Relaxed structures: amorphous Ge42Sb23Se35

A learned potential made each cell by melting and quenching, and DFT then relaxed it at 0 K.

A cell of the glass, with its volume free (Ge41Sb22Se34), relaxed in r2SCAN+rVV10:
97
Lattice="13.9509 0 0 0 13.9509 0 0 0 13.9509" pbc="T T T"
Se 1.146 0.879 0.051
Se 9.17 1.855 0.133
Se 1.372 8.958 0.316
Ge 7.951 8.851 0.381
Sb 12.554 12.562 0.527
Se 6.758 10.971 0.807
Sb 2.103 4.695 0.88
Se 3.3 12.414 0.898
Ge 4.391 6.236 1.041
Ge 13.54 7.45 0.952
Se 9.942 12.222 1.131
Se 4.201 2.063 1.316
Ge 11.695 8.929 1.566
Se 10.472 5.357 1.656
Se 12.473 2.687 1.767
Sb 3.403 8.578 1.915
Ge 6.131 0.646 1.978
Ge 1.661 2.153 2.252
Ge 12.7 0.412 2.512
Sb 6.425 5.325 2.611
Ge 4.707 12.801 2.837
Ge 10.371 7.365 2.924
Sb 7.772 7.901 2.869
Se 12.799 10.658 2.865
Sb 0.375 5.864 2.976
Sb 5.766 10.366 3.251
Se 7.358 2.005 3.535
Ge 10.664 11.647 3.453
Se 0.845 0.157 3.582
Se 10.957 0.029 4.115
Ge 2.302 7.389 4.051
Se 2.037 11.024 4.135
Se 7.659 12.212 4.324
Se 3.125 3.67 4.754
Sb 4.58 6.105 4.913
Ge 3.404 12.782 4.916
Se 11.287 3.539 5.11
Sb 11.7 7.84 5.183
Sb 9.492 9.972 5.3
Sb 13.896 3.262 5.546
Ge 6.507 1.628 5.73
Se 5.925 8.473 5.744
Sb 1.87 9.273 6.075
Sb 13.24 12.267 6.163
Ge 4.142 2.191 6.311
Se 8.328 5.331 6.347
Ge 10.731 5.593 6.284
Ge 6.901 13.191 6.383
Ge 2.487 0.405 6.587
Ge 4.761 11.99 6.844
Ge 0.037 0.84 6.937
Ge 8.077 3.046 7.123
Ge 4.329 9.572 7.078
Ge 10.783 11.599 7.062
Sb 10.483 2.032 7.569
Ge 4.111 5.585 7.578
Sb 1.654 6.656 7.841
Ge 0.017 4.458 8.018
Sb 9.094 13.459 7.981
Sb 0.63 10.943 8.347
Ge 4.466 3.338 8.469
Se 11.739 5.35 8.472
Se 3.457 13.171 8.469
Sb 8.96 8.318 8.631
Se 12.954 8.911 8.715
Se 5.648 6.67 9.023
Ge 10.939 10.09 8.987
Se 7.377 10.338 9.052
Ge 6.843 3.322 9.232
Se 13.791 0.827 9.326
Ge 4.284 8.627 9.367
Ge 0.628 3.002 10.001
Se 2.169 7.843 10.116
Se 6.698 1.165 10.267
Se 3.059 3.054 10.347
Se 10.273 3.082 10.565
Se 11.264 11.728 10.713
Ge 8.284 4.504 10.943
Ge 5.895 9.728 10.855
Sb 8.809 12.823 10.895
Ge 8.761 7.002 11.003
Se 5.095 11.835 11.564
Ge 13.253 4.385 11.872
Ge 9.917 1.126 11.972
Se 10.924 7.488 12.029
Ge 6.841 7.935 12.328
Se 12.238 0.495 12.42
Ge 5.783 2.006 12.427
Sb 4.976 6.013 12.376
Se 1.308 5.65 12.553
Ge 3.681 0.702 13.188
Sb 7.118 4.202 13.322
Sb 10.286 9.874 13.445
Ge 13.336 2.421 13.469
Ge 4.498 10.571 13.626
Ge 7.286 0.273 13.665
Ge 11.975 5.839 13.692

A cell of the glass, with its volume free (Ge43Sb24Se36), relaxed in r2SCAN+rVV10:
103
Lattice="14.1236 0 0 0 14.1236 0 0 0 14.1236" pbc="T T T"
Se 13.34 6.091 0.038
Ge 12.476 3.825 0.098
Se 4.471 4.857 0.223
Ge 2.048 5.381 0.552
Sb 0.873 10.352 0.58
Ge 10.211 4.484 0.787
Sb 10.829 13.964 1.013
Ge 6.577 8.789 1.085
Se 6.713 11.176 1.305
Ge 12.502 9.715 1.352
Ge 10.621 11.351 1.599
Sb 13.693 0.048 1.69
Ge 6.521 0.535 1.772
Ge 4.219 13.646 1.754
Se 2.934 1.579 1.912
Se 6.529 2.924 1.874
Ge 13.46 2.734 2.068
Se 8.558 7.891 2.084
Se 4.753 7.903 2.347
Sb 1.483 4.145 2.944
Se 10.105 4.846 3.155
Se 0.335 6.458 3.348
Se 11.818 8.549 3.374
Ge 9.582 9.837 3.444
Ge 8.703 2.284 3.524
Se 7.991 13.822 3.542
Sb 3.899 11.742 3.838
Ge 11.915 3.372 3.887
Ge 5.026 2.633 3.995
Se 4.347 5.004 4.157
Ge 13.612 13.313 4.357
Ge 5.611 8.436 4.52
Sb 0.74 10.902 4.463
Sb 6.722 10.889 4.466
Se 10.906 1.434 4.909
Se 11.427 12.33 4.965
Se 7.179 2.825 5.52
Ge 12.361 10.103 5.533
Ge 0.554 5.906 5.644
Se 7.166 6.98 5.613
Se 3.536 8.598 5.725
Ge 6.766 0.347 5.789
Ge 12.793 4.377 5.932
Ge 0.472 0.674 6.291
Sb 2.904 4.678 6.311
Se 10.135 9.115 6.255
Ge 3.611 12.82 6.305
Sb 3.092 1.365 6.397
Se 10.865 5.476 6.747
Se 13.929 7.779 6.918
Ge 9.852 2.24 7.086
Sb 1.679 11.157 7.134
Sb 7.056 10.52 7.309
Se 8.801 14.012 7.258
Ge 13.518 2.578 7.425
Ge 6.432 7.921 7.713
Ge 9.703 11.007 7.801
Sb 3.857 7.047 7.895
Ge 5.12 12.128 8.184
Ge 0.435 13.28 8.189
Sb 7.703 4.713 8.352
Ge 12.228 6.673 8.369
Se 12.839 10.331 8.378
Se 11.729 1.752 8.779
Sb 12.033 12.86 8.814
Se 0.977 3.626 8.953
Se 5.339 4.544 9.168
Sb 3.205 2.007 9.288
Se 8.048 7.168 9.31
Sb 10.825 8.846 9.339
Sb 1.848 8.92 9.547
Se 5.685 14.018 9.54
Ge 8.109 0.578 9.654
Ge 1.6 0.062 10.204
Sb 4.042 10.594 10.235
Ge 12.725 4.811 10.299
Se 8.988 12.591 10.72
Ge 8.921 3.922 10.783
Se 10.45 5.755 11.289
Sb 2.301 6.775 11.438
Ge 12.75 12.691 11.408
Ge 12.51 8.661 11.518
Ge 2.504 12.332 11.611
Ge 13.776 6.53 11.765
Se 10.196 2.028 11.854
Ge 12.552 2.83 11.941
Sb 0.276 10.605 11.859
Sb 0.016 0.632 12.333
Se 7.184 3.924 12.413
Se 4.638 1.342 12.511
Ge 10.597 12.684 12.597
Ge 4.556 9.794 12.794
Se 6.347 8.121 12.949
Sb 6.309 11.906 12.924
Se 1.506 3.62 12.989
Ge 4.063 13.271 13.358
Se 9.704 10.557 13.532
Ge 11.314 8.528 13.639
Sb 9.321 6.714 13.703
Se 7.79 0.291 13.873
Ge 8.624 2.698 13.911
Ge 3.493 2.76 13.966
Sb 2.6 8.088 13.963

A cell of the glass, with its volume free (Ge41Sb22Se34), relaxed in r2SCAN+rVV10:
97
Lattice="13.865 0 0 0 13.865 0 0 0 13.865" pbc="T T T"
Sb 6.5 12.153 0.113
Ge 3.668 5.215 0.466
Ge 8.808 1.684 0.706
Se 7.407 7.351 0.744
Se 7.038 3.369 0.806
Se 3.452 1.225 1.016
Ge 12.133 13.27 1.004
Ge 12.399 9.494 1.224
Ge 13.824 11.502 1.307
Sb 3.242 7.738 1.425
Ge 12.547 1.92 1.527
Ge 0.439 3.758 1.556
Ge 13.295 6.043 1.595
Se 8.791 10.755 1.631
Se 10.923 5.912 2.096
Sb 3.588 11.001 2.326
Sb 4.518 3.643 2.593
Ge 6.605 13.163 2.577
Ge 10.35 12.446 2.657
Ge 8.734 0.48 2.848
Sb 0.821 7.75 3.092
Sb 4.098 13.811 3.173
Se 1.934 3.621 3.541
Se 11.534 9.003 3.466
Ge 11.578 2.312 3.805
Sb 0.892 11.215 3.787
Sb 0.837 0.217 4.033
Sb 4.745 6.322 4.027
Se 7.88 4.001 4.131
Se 6.586 9.112 4.274
Ge 11.87 11.262 4.368
Ge 6.772 11.495 4.428
Se 12.549 4.36 4.645
Ge 2.145 5.974 4.551
Sb 9.187 1.944 5.009
Se 12.403 0.543 5.243
Ge 5.805 3.299 5.194
Se 2.937 8.708 5.798
Se 4.895 11.857 5.938
Se 8.312 12.278 6.071
Se 2.191 0 6.219
Se 6.51 1.154 6.195
Ge 5.19 9.518 6.195
Se 10.811 6.772 6.307
Ge 10.306 11.047 6.414
Ge 13.788 3.556 6.536
Ge 1.262 5.619 6.849
Sb 5.553 5.729 6.795
Se 13.793 10.764 7.211
Ge 10.221 8.754 7.409
Ge 1.054 1.55 7.623
Se 8.793 4.161 7.654
Ge 1.764 9.36 7.822
Ge 3.325 5.079 8.088
Ge 6.059 8.137 8.062
Ge 5.605 1.894 8.279
Ge 3.237 2.607 8.29
Se 12.047 3.48 8.254
Ge 12.455 9.156 8.505
Ge 10.581 5.626 8.567
Se 9.443 0.428 8.768
Sb 0.438 7.254 8.784
Ge 10.075 11.963 8.837
Ge 8.316 8.629 9.039
Sb 6.805 4.176 9.212
Se 13.45 13.648 9.305
Se 3.187 10.407 9.429
Se 5.8 13.797 9.679
Ge 4.423 8.383 9.904
Se 8.251 10.822 9.993
Sb 0.079 3.938 10.095
Sb 3.029 6.144 10.548
Ge 11.899 12.114 10.493
Ge 7.947 0.444 10.62
Se 3.171 2.561 10.689
Se 8.535 6.931 10.818
Se 12.718 9.898 10.829
Ge 13.454 1.466 11.002
Se 7.979 2.819 11.209
Sb 2.917 -0.001 11.266
Se 12.379 5.193 11.612
Se 11.142 1.564 11.746
Se 5.478 9.117 11.94
Ge 4.997 5.17 12.164
Ge 6.619 7.059 12.386
Ge 5.903 2.831 12.606
Ge 10.953 13.062 12.664
Se 0.807 0.564 12.812
Sb 1.981 8.561 12.835
Ge 8.516 13.605 12.976
Ge 4.904 0.47 13.072
Sb 13.165 7.534 13.301
Se 1.794 3.979 13.469
Sb 10.264 9.917 13.53
Sb 9.893 6.978 13.687
Sb 2.163 11.355 13.684
Sb 10.854 3.304 13.787

A cell of the glass, with its volume free (Ge43Sb24Se36), relaxed in r2SCAN+rVV10:
103
Lattice="14.2544 0 0 0 14.2544 0 0 0 14.2544" pbc="T T T"
Ge 13.713 4.95 0.035
Se 13.615 2.181 0.129
Se 4.945 6.772 0.251
Ge 7.196 1.982 0.501
Se 5.038 3.142 0.526
Sb 0.001 12.281 0.577
Ge 1.376 8.461 0.843
Ge 13.348 7.495 0.995
Sb 11.52 9.5 1.13
Ge 1.51 1.662 1.184
Ge 2.768 6.481 1.33
Sb 6.367 8.902 1.586
Sb 2.165 10.696 2.071
Ge 6.697 13.432 2.109
Se 9.899 7.739 2.187
Se 7.939 11.34 2.194
Se 0.82 13.95 2.415
Se 7.246 5.378 2.571
Ge 5.315 3.96 2.729
Sb 4.115 13.105 2.808
Se 11.619 13.144 2.936
Ge 10.342 3.168 3.119
Sb 13.249 4.041 3.112
Sb 8.175 1.26 3.154
Ge 1.546 3.184 3.189
Ge 3.192 5.055 3.329
Ge 11.969 10.819 3.427
Sb 13.728 6.867 3.615
Sb 4.315 8.863 3.596
Ge 11.097 7.05 4.143
Sb 0.283 10.086 4.186
Ge 5.949 2.206 4.281
Ge 5.077 11.179 4.495
Ge 7.651 11.236 4.63
Ge 4.118 0.64 4.817
Ge 7.757 5.458 4.904
Se 10.132 4.957 5.01
Ge 11.26 1.955 5.129
Ge 12.19 13.96 5.111
Ge 1.949 1.816 5.226
Ge 10.114 10.584 5.155
Se 7.59 7.786 5.438
Sb 8.388 13.655 5.53
Se 3.338 6.062 5.564
Se 13.127 3.415 5.674
Ge 9.901 8.289 5.921
Ge 1.125 11.924 5.903
Ge 0.302 14.252 5.852
Ge 6.563 3.613 6.176
Ge 0.777 5.632 6.348
Sb 3.647 11.518 6.708
Sb 10.701 12.537 6.888
Se 0.294 8 7.148
Ge 4.442 14.016 7.101
Se 10.292 2.081 7.318
Ge 2.563 2.845 7.465
Sb 4.539 4.648 7.553
Ge 6.859 14.002 7.657
Se 6.599 10.079 7.789
Sb 13.825 11.45 8.047
Sb 7.723 2.299 8.236
Ge 10.05 7.968 8.375
Se 1.077 4.409 8.511
Sb 0.074 14.252 8.559
Se 11.818 6.193 8.728
Ge 4.345 9.98 8.995
Se 8.068 6.866 9.146
Ge 11.571 0.132 9.227
Ge 6.979 11.951 9.244
Sb 3.125 0.93 9.298
Sb 1.235 7.958 9.517
Se 10.539 9.993 9.494
Se 5.341 2.523 9.779
Sb 10.117 4.516 9.826
Se 1.08 10.52 9.962
Se 4.913 11.941 10.473
Se 8.748 14.184 10.458
Sb 12.034 2.399 10.715
Ge 8.483 10.507 10.708
Ge 13.185 7.009 10.776
Se 5.179 7.857 10.892
Ge 7.56 8.177 11.109
Se 12.075 12.757 11.16
Ge 6.567 0.891 11.458
Sb 2.256 2.784 11.606
Se 13.882 4.999 11.778
Ge 0.017 1.424 12.16
Ge 10.159 5.866 12.246
Se 11.495 7.852 12.232
Ge 10.05 13.24 12.23
Se 7.842 2.886 12.422
Sb 1.171 13.238 12.451
Ge 10.247 2.381 12.738
Se 1.982 8.713 12.764
Se 9.049 11.203 12.925
Se 8.139 6.896 13.041
Ge 4.324 8.556 13.014
Sb 3.164 0.771 13.487
Se 5.349 10.454 13.932
Se 6.627 13.965 14.036
Se 10.39 0.443 14.121
Se 10.598 4.36 14.105
Se 1.992 4.716 14.177

A cell of the glass, with its volume free (Ge41Sb22Se34), relaxed in r2SCAN+rVV10:
97
Lattice="13.9436 0 0 0 13.9436 0 0 0 13.9436" pbc="T T T"
Se 1.446 11.372 0.371
Ge 11.996 6.018 0.503
Se 0.059 7.352 0.727
Ge 4.502 9 0.706
Se 5.294 11.313 0.94
Se 9.514 1.89 1.074
Se 6.152 7.35 1.073
Sb 12.73 9.809 1.61
Se 1.821 1.96 1.673
Se 12.242 12.79 1.696
Ge 8.088 0.03 1.81
Se 5.824 0.718 1.834
Ge 0.019 3.551 2.033
Sb 1.52 5.739 2.291
Se 3.015 8.676 2.497
Ge 0.734 12.701 2.497
Ge 10.179 9.008 2.6
Se 8.996 5.215 2.738
Ge 10.998 6.581 2.734
Ge 9.911 3.087 3.262
Se 7.393 9.886 3.292
Sb 4.227 3.591 3.475
Se 3.552 11.874 3.546
Ge 1.597 1.135 3.911
Ge 12.36 3.23 3.872
Ge 11.499 13.304 3.897
Ge 9.025 13.572 4.068
Ge 5.656 1.374 4.231
Se 0.48 10.832 4.215
Sb 4.882 8.12 4.34
Sb 12.64 5.73 4.796
Ge 3.579 13.881 4.795
Se 6.195 4.78 4.865
Ge 7.905 11.502 4.852
Se 2.187 3.352 5.053
Se 11.08 9.273 5.09
Ge 12.34 11.347 5.134
Sb 13.168 1.067 5.203
Sb 8.529 1.911 5.325
Ge 4.484 10.537 5.328
Sb 2.617 6.889 5.862
Se 8.816 6.644 6.09
Ge 9.256 10.28 6.415
Se 6.082 11.971 6.351
Se 2.118 12.988 6.682
Ge 10.989 5.965 6.934
Sb 10.901 1.842 7.096
Se 1.426 8.811 7.149
Ge 5.938 4.522 7.213
Ge 2.985 10.587 7.304
Se 12.706 11.873 7.433
Se 5.817 8.548 7.642
Ge 4.555 6.476 7.689
Ge 8.291 8.367 7.663
Se 4.649 2.608 7.825
Ge 10.42 11.621 8.121
Se 12.201 7.63 8.174
Ge 10.239 4.074 8.32
Se 7.359 0.153 8.44
Sb 0.788 3.385 8.367
Ge 9.745 0.004 8.602
Ge 7.837 4.121 8.798
Sb 2.871 13.81 9.074
Ge 3.261 3.701 9.491
Sb 0.267 0.877 9.703
Ge 2.601 11.234 9.713
Se 3.774 6.002 9.903
Ge 9.332 8.268 9.933
Ge 7.718 1.932 10.006
Sb 0.124 10.376 10.288
Se 10.079 10.635 10.25
Ge 13.401 4.393 10.426
Ge 12.769 6.775 10.387
Ge 11.104 3.451 10.519
Se 7.429 5.374 10.886
Se 0.758 7.972 11.045
Sb 6.854 8.259 11.043
Sb 10.096 1.038 11.06
Se 6.406 11.167 11.133
Ge 3.886 2.478 11.615
Ge 3.993 11.068 11.723
Ge 9.591 4.765 12.029
Sb 6.32 1.355 12.134
Sb 1.559 1.273 12.258
Sb 10.821 7.193 12.286
Ge 0.617 3.812 12.502
Se 3.546 8.831 12.502
Ge 13.553 11.907 12.54
Se 11.88 10.093 13.128
Sb 2.398 5.612 13.445
Ge 7.194 10.961 13.438
Se 4.33 3.894 13.49
Ge 3.457 12.762 13.592
Sb 7.728 3.573 13.678
Sb 8.132 8.432 13.681
Sb 12.398 3.409 13.911
Se 8.828 12.623 13.903

A cell of the glass, with its volume free (Ge43Sb24Se36), relaxed in r2SCAN+rVV10:
103
Lattice="14.1599 0 0 0 14.1599 0 0 0 14.1599" pbc="T T T"
Se 7.475 0.771 0.148
Ge 3.373 11.965 0.101
Sb 6.66 9.09 0.224
Ge 12.792 9.512 0.497
Sb 13.125 3.189 0.918
Ge 6.867 5.104 1.199
Se 10.472 9.223 1.184
Sb 3.119 0.194 1.298
Sb 0.374 5.632 1.449
Sb 10.496 6.625 1.739
Ge 2.649 10.133 1.653
Se 7.566 11.727 2.016
Se 4.244 6.352 2.063
Ge 4.73 8.748 2.105
Se 5.781 3.125 2.185
Ge 0.676 13.485 2.247
Ge 6.422 13.921 2.274
Se 11.125 0.379 2.447
Sb 10.867 11.895 2.421
Sb 0.111 8.711 2.594
Ge 0.219 1.812 2.798
Ge 8.1 6.445 3.148
Se 2.363 2.807 3.378
Ge 2.158 5.279 3.502
Se 4.335 11.732 3.564
Sb 12.562 6.647 3.703
Ge 7.084 2.978 4.134
Se 9.024 4.323 4.118
Sb 3.725 0.053 4.231
Sb 12.976 10.826 4.203
Se 7.789 0.688 4.276
Se 5.665 8.414 4.34
Sb 8.757 11.654 4.335
Sb 10.545 1.32 4.774
Sb 8.982 8.809 4.8
Ge 1.242 13.285 4.789
Se 13.227 2.381 4.928
Se 11.602 8.834 5.345
Ge 4.797 10.338 5.442
Se 2.425 9.513 5.645
Se 5.36 3.333 5.773
Se 10.989 13.273 6.158
Sb 1.302 4.718 6.329
Ge 0.218 0.786 6.364
Ge 1.589 11.589 6.616
Se 11.169 4.935 6.657
Se 6.676 12.971 7.094
Sb 7.686 8.895 7.422
Ge 4.531 14.083 7.463
Se 8.433 1.858 7.576
Se 13.797 10.626 7.649
Ge 6.756 3.533 7.676
Se 7.575 5.759 7.66
Ge 5.833 10.828 7.695
Se 3.081 6 7.765
Sb 1.564 8.105 7.838
Ge 12.515 14.111 7.779
Sb 1.785 2.304 7.932
Ge 13.215 5.172 7.86
Ge 9.748 5.321 8.584
Sb 3.204 11.971 8.763
Sb 9.829 9.71 9.124
Ge 13.764 3.218 9.222
Se 13.055 7.15 9.192
Ge 13.542 12.389 9.242
Ge 9.736 2.908 9.292
Se 9.293 13.114 9.313
Ge 11.881 1.68 9.39
Se 5.395 3.277 9.631
Ge 5.365 0.86 9.678
Ge 10.71 7.255 9.833
Ge 2.845 9.423 9.864
Sb 5.162 8.115 10.272
Sb 1.445 13.589 10.478
Ge 7.579 0.088 10.57
Sb 6.139 10.779 10.707
Se 12.286 11.113 10.859
Ge 10.733 12.877 11.18
Se 7.49 5.774 11.296
Se 8.859 2.03 11.406
Ge 14.115 3.987 11.483
Se 12.109 0.638 11.574
Se 1.592 5.71 11.562
Ge 8.485 9.67 11.579
Se 4.332 0.424 11.827
Ge 1.252 9.499 11.797
Se 11.804 4.396 12.103
Ge 10.997 6.682 12.239
Ge 7.109 3.614 12.318
Ge 1.459 11.862 12.634
Se 12.961 8.142 12.669
Ge 7.286 13.071 12.791
Ge 4.815 7.78 12.901
Se 9.439 11.822 12.933
Sb 1.064 2.317 13.284
Ge 5.578 11.3 13.282
Ge 8.704 6.507 13.355
Ge 5.285 1.995 13.573
Ge 2.229 4.771 13.695
Se 2.542 8.485 13.652
Ge 4.705 5.516 13.928
Se 8.81 4.068 14.124
Sb 13.401 12.268 14.148
